Relaxed crystal structures

Rb4PbO4 (P-1), relaxed in r2SCAN:
{"group": "P-1", "cell": {"a": 6.861, "b": 6.886, "c": 10.256, "alpha": 71.52, "beta": 78.93, "gamma": 66.96}, "sites": [["Rb", "2i", 0.217, 0.4636, 0.1189], ["Rb", "2i", 0.2405, 0.2627, 0.5301], ["Rb", "2i", 0.2514, 0.9162, 0.3333], ["Rb", "2i", 0.2775, 0.0078, 0.9406], ["Pb", "2i", 0.279, 0.6546, 0.7466], ["O", "2i", 0.0317, 0.801, 0.8794], ["O", "2i", 0.1212, 0.6644, 0.5894], ["O", "2i", 0.4648, 0.3414, 0.8547], ["O", "2i", 0.4707, 0.846, 0.6899]]}

RbSbO2 (P3121), relaxed in r2SCAN:
{"group": "P3_121", "cell": {"a": 6.03, "c": 7.441}, "sites": [["Rb", "3b", 0.3326, 0, "5/6"], ["Sb", "3a", 0.3553, 0, "1/3"], ["O", "6c", 0.6464, 0.1623, 0.4947]]}

Rb2TlAsO3 (P213), relaxed in r2SCAN:
{"group": "P2_13", "cell": {"a": 8.568}, "sites": [["Rb", "4a", 0.2417, 0.2417, 0.2417], ["Rb", "4a", 0.741, 0.741, 0.741], ["As", "4a", 0.0126, 0.0126, 0.0126], ["Tl", "4a", 0.5014, 0.5014, 0.5014], ["O", "12b", 0.9846, -0.0065, 0.2162]]}

Rb2TlBO3 (P213), relaxed in r2SCAN:
{"group": "P2_13", "cell": {"a": 8.271}, "sites": [["Rb", "4a", 0.2606, 0.2606, 0.2606], ["Rb", "4a", 0.7494, 0.7494, 0.7494], ["B", "4a", 0.057, 0.057, 0.057], ["Tl", "4a", 0.5143, 0.5143, 0.5143], ["O", "12b", 0.9922, 0.9868, 0.1955]]}

Rb2TlSbO3 (P213), relaxed in r2SCAN:
{"group": "P2_13", "cell": {"a": 8.731}, "sites": [["Rb", "4a", 0.2364, 0.2364, 0.2364], ["Rb", "4a", 0.7364, 0.7364, 0.7364], ["Sb", "4a", 0.0046, 0.0046, 0.0046], ["Tl", "4a", 0.4993, 0.4993, 0.4993], ["O", "12b", 0.9788, 0.9917, 0.2254]]}
